Relaxed surfaces of Mo4S14Hf3 (P312)

Miller indices refer to the conventional cell with roughly a = 6.3 Å, c = 12.3 Å. A slab's termination, or an adsorbate's site, needn't be the most stable one. Unless it was free, the lattice is the bulk crystal's, which may come from another functional.

A (0001) slab (3 Hf, 4 Mo and 14 S atoms), relaxed in r2SCAN+rVV10 with the first 7 atoms held:
21
Lattice="6.3241 0 0 -3.1621 5.4769 0 0 0 24.3063" pbc="T T F"
S 0.005 1.826 10.621
S 3.162 1.826 10.627
S -1.583 4.56 10.621
S 1.578 4.568 10.621
S 2.109 0.002 13.951
S 5.268 1.826 13.951
S 2.109 3.649 13.951
S 0.002 1.826 7.504
S 3.162 1.826 7.505
S -1.582 4.562 7.504
S 1.58 4.566 7.504
Mo 0 0 9.063
Mo 3.16 0 9.064
Mo -1.58 2.736 9.064
Mo 1.583 2.74 9.064
Hf 0 0 15.377
Hf 3.162 1.826 15.382
Hf 0 3.651 15.378
S 1.052 1.825 16.808
S -2.107 3.653 16.808
S 1.055 5.475 16.808

A (11-24) slab (15 Hf, 20 Mo and 70 S atoms), relaxed in r2SCAN+rVV10:
105
Lattice="10.9537 0 0 0 17.8744 0 0 0 26.1699" pbc="T T F"
S 4.762 0.203 7.261
S 10.27 0.501 7.561
S 1.807 3.12 7.598
S 7.289 2.356 7.781
Mo 2.915 1.153 8.06
S 0.003 12.9 8.34
S 3.667 12.903 8.337
S 7.313 12.906 8.359
S 10.022 4.228 8.64
S 4.526 4.277 8.631
S 0.009 9.519 8.595
S 3.663 9.522 8.585
S 7.312 9.527 8.553
Mo 5.045 2.036 8.834
Mo 10.948 2.044 8.843
Hf 1.836 11.097 8.843
Hf 5.487 11.099 8.854
Hf 9.139 11.096 8.857
S 7.273 1.015 9.337
S 7.305 5.402 9.751
S 1.793 5.495 9.795
Mo 8.249 3.218 9.878
Mo 2.699 3.289 9.921
S 1.809 0.966 10.065
S 1.833 15.256 10.548
S 5.494 15.26 10.557
S 9.132 15.256 10.559
Hf 0.009 13.514 10.761
Hf 3.663 13.52 10.754
Hf 7.313 13.51 10.772
Mo 5.479 4.359 10.9
Mo 10.941 4.392 10.921
S 4.575 6.595 10.854
S 10.015 6.609 10.86
S 10.014 2.116 11.018
S 4.515 2.119 11.067
S 1.839 11.735 11.178
S 5.486 11.732 11.2
S 9.136 11.73 11.202
S 1.811 7.781 11.943
S 7.29 7.776 11.942
Mo 8.19 5.544 11.998
Mo 2.723 5.569 12.004
S 7.296 3.302 12.056
S 1.788 3.377 12.109
S 7.311 17.409 12.847
S 0.013 17.393 12.887
S 3.655 17.39 12.892
S 4.559 8.928 13.041
S 10.023 8.924 13.029
S 4.559 4.497 13.128
S 10.023 4.501 13.141
Mo 5.472 6.713 13.085
Mo 10.935 6.713 13.085
Hf 1.835 15.65 13.085
Hf 5.486 15.65 13.085
Hf 9.139 15.65 13.085
S 0.013 13.907 13.283
S 3.655 13.909 13.278
S 7.311 13.89 13.323
S 1.788 10.048 14.061
S 7.296 10.123 14.114
S 1.811 5.644 14.227
S 7.29 5.649 14.228
Mo 2.723 7.856 14.165
Mo 8.19 7.881 14.172
S 1.839 1.691 14.992
S 5.486 1.694 14.97
S 9.136 1.695 14.968
S 4.515 11.306 15.103
Mo 10.941 9.034 15.249
S 10.014 11.309 15.152
S 4.575 6.83 15.316
S 10.015 6.816 15.31
Mo 5.479 9.066 15.27
Hf 0.009 17.785 15.409
Hf 3.663 17.779 15.416
Hf 7.313 17.789 15.398
S 1.833 16.044 15.622
S 5.494 16.04 15.613
S 9.132 16.043 15.611
S 1.809 12.46 16.105
Mo 2.699 10.136 16.249
Mo 8.249 10.208 16.292
S 1.793 7.93 16.375
S 7.305 8.023 16.419
S 7.273 12.41 16.833
Hf 1.836 2.328 17.327
Hf 5.487 2.326 17.316
Hf 9.139 2.329 17.313
Mo 5.045 11.39 17.336
Mo 10.948 11.382 17.327
S 4.526 9.148 17.539
S 10.022 9.197 17.53
S 0.009 3.906 17.575
S 3.663 3.903 17.585
S 7.312 3.898 17.617
S 0.003 0.525 17.83
S 3.667 0.522 17.833
S 7.313 0.519 17.811
Mo 2.915 12.273 18.11
S 7.289 11.069 18.389
S 1.807 10.305 18.572
S 10.27 12.924 18.609
S 4.762 13.222 18.909

A (10-13) slab (12 Hf, 16 Mo and 56 S atoms), relaxed in r2SCAN+rVV10 with the first 38 atoms held:
84
Lattice="6.3241 0 0 3.1621 20.7239 0 0 0 30.1653" pbc="T T F"
S 8.43 16.465 11.949
Mo 3.162 7.698 12.524
Mo 6.324 7.697 12.525
S 6.329 10.094 12.647
S 3.162 10.097 12.652
S 5.271 15.019 13.061
Hf 6.324 17.335 13.081
S 7.377 19.651 13.102
S 6.324 3.85 13.51
S 3.157 3.854 13.515
Mo 1.58 5.526 14.194
Mo 4.744 5.526 14.194
S 2.109 13.569 14.176
Hf 3.162 15.888 14.194
S 4.218 18.206 14.213
S 1.579 7.919 14.319
S 4.74 7.926 14.314
S 1.583 1.679 15.187
S 4.746 1.685 15.182
S 5.268 12.123 15.287
Hf 6.324 14.441 15.306
S 7.377 16.76 15.325
Mo 3.162 3.355 15.863
Mo 6.324 3.356 15.862
S 3.167 5.752 15.985
S 6.324 5.755 15.99
S 2.109 10.677 16.398
Hf 3.162 12.993 16.419
S 4.215 15.309 16.44
S 6.324 20.231 16.848
S 3.157 20.235 16.853
Mo 1.582 1.183 17.532
Mo 4.742 1.183 17.532
S 5.271 9.226 17.513
Hf 6.324 11.546 17.532
S 7.381 13.864 17.551
S 1.578 3.584 17.651
S 4.741 3.577 17.656
S 5.131 1.832 7.581
S 4.734 10.438 8.485
S 7.897 10.445 8.481
S 2.101 0.01 8.608
Hf 3.175 2.137 8.893
Mo 3.157 12.013 9.261
Mo 6.309 12.012 9.26
Hf 6.335 1.124 9.633
S 1.213 3.291 9.57
S 8.453 19.399 9.713
S 3.16 8.223 10.179
S 6.326 8.223 10.179
S 5.262 17.876 10.811
Mo 1.58 9.902 10.855
Mo 4.742 9.896 10.858
Hf 6.33 20.125 10.906
S 4.252 1.772 10.995
S 4.731 12.317 10.988
S 7.892 12.332 10.976
S 1.582 6.028 11.846
S 4.743 6.021 11.84
S 1.057 0.377 11.944
Hf 3.168 18.82 11.943
S 2.085 7.842 18.477
S 4.753 18.048 18.476
S 7.91 18.023 18.505
Hf 3.173 10.209 18.597
S 4.228 12.467 18.669
Mo 3.165 19.706 19.19
Mo 6.329 19.703 19.19
S 3.162 1.382 19.333
S 6.325 1.384 19.333
Hf 6.322 8.486 19.832
S 7.357 10.936 19.758
S 5.118 6.318 19.877
S 3.173 15.816 20.15
S 6.32 15.788 20.314
Hf 3.157 7.46 20.582
Mo 4.72 17.47 20.8
Mo 7.931 17.495 20.847
S 4.23 9.59 20.871
S 4.748 19.874 20.994
S 7.907 19.893 20.99
S 1.193 7.77 21.878
S 6.322 17.486 22.588
S 3.158 17.628 22.607

A (11-23) slab (15 Hf, 20 Mo and 70 S atoms), relaxed in r2SCAN+rVV10 with the first 32 atoms held:
105
Lattice="10.9537 0 0 -5.4769 15.7957 0 0 0 27.3151" pbc="T T F"
S -1.828 14.419 11.277
S 1.826 14.421 11.28
S 5.479 14.419 11.277
S 1.826 6.947 11.618
S 7.303 6.945 11.625
S -0.909 3.504 12.23
S 4.56 3.503 12.229
Mo 0.001 5.697 12.557
Mo 5.477 5.697 12.557
S -0.909 7.89 12.883
S 4.56 7.891 12.884
S 1.826 4.447 13.496
S 7.303 4.449 13.488
S 1.826 0.525 13.808
S 5.479 0.522 13.805
S 9.126 0.523 13.805
Mo 2.738 6.646 13.82
Mo 8.215 6.647 13.822
S -3.651 12.768 13.834
S 0.002 12.77 13.837
S 3.649 12.77 13.836
Hf -1.826 14.544 13.821
Hf 1.826 14.544 13.821
Hf 5.477 14.544 13.821
S 7.302 8.846 14.146
S 1.826 8.844 14.154
S -0.917 5.402 14.758
S 4.568 5.403 14.758
Mo 0 7.596 15.085
Mo 5.478 7.596 15.085
S -0.917 9.79 15.412
S 4.568 9.789 15.412
S 2.228 1.422 6.863
S 7.714 1.42 6.868
S -0.925 4.08 7.734
S 4.558 4.077 7.734
Mo 0.317 2.141 7.809
Mo 5.801 2.138 7.809
S 0 9.067 8.505
S 3.651 9.065 8.506
S 7.302 9.06 8.51
Mo 2.496 2.865 8.762
Mo 7.974 2.862 8.77
S -3.651 12.431 8.79
S -0.003 12.436 8.795
S 3.654 12.435 8.795
S 1.807 5.073 9.024
S 7.284 5.069 9.029
Hf -1.827 10.578 9.029
Hf 1.826 10.58 9.023
Hf 5.478 10.577 9.029
S 4.557 1.536 9.648
S 10.019 1.539 9.648
Mo -0.01 3.83 10.051
Mo 5.469 3.827 10.055
S -0.919 6.009 10.359
S 4.563 6.007 10.358
S 1.806 2.493 10.945
S 7.283 2.491 10.96
Mo 2.743 4.741 11.274
Mo 8.222 4.74 11.276
Hf -3.651 12.681 11.282
Hf -0.002 12.674 11.287
Hf 3.653 12.675 11.286
S -1.832 10.848 11.444
S 1.826 10.846 11.435
S 5.482 10.847 11.445
S 1.826 6.336 16.016
S 7.301 6.337 16.021
S 0.004 2.429 16.183
S 3.646 2.431 16.183
S 7.304 2.427 16.19
Mo -2.754 8.536 16.33
Mo 2.725 8.537 16.328
Hf 1.826 0.601 16.367
Hf 5.476 0.603 16.363
Hf 9.129 0.598 16.366
S 1.825 14.643 16.376
S -1.827 14.655 16.363
S 5.48 14.65 16.364
S -3.698 10.746 16.604
S 1.773 10.746 16.584
S -0.907 7.352 17.303
S 4.568 7.356 17.304
Mo -0.008 9.558 17.648
Mo 5.468 9.563 17.652
S 4.374 11.773 17.947
S -1.085 11.766 17.966
S 1.768 8.207 18.52
S 7.242 8.207 18.525
Hf 0 2.726 18.595
Hf 3.651 2.728 18.594
Hf 7.302 2.729 18.595
Mo 2.739 10.384 18.747
S 1.826 0.873 18.847
S 5.474 0.876 18.847
S 9.13 0.874 18.848
Mo -2.733 10.38 18.76
S 1.825 4.245 19.108
S 5.476 4.253 19.078
S 9.129 4.253 19.078
S 1.001 11.171 19.773
S 6.485 11.174 19.784
S -1.083 9.258 19.875
S 4.385 9.267 19.873
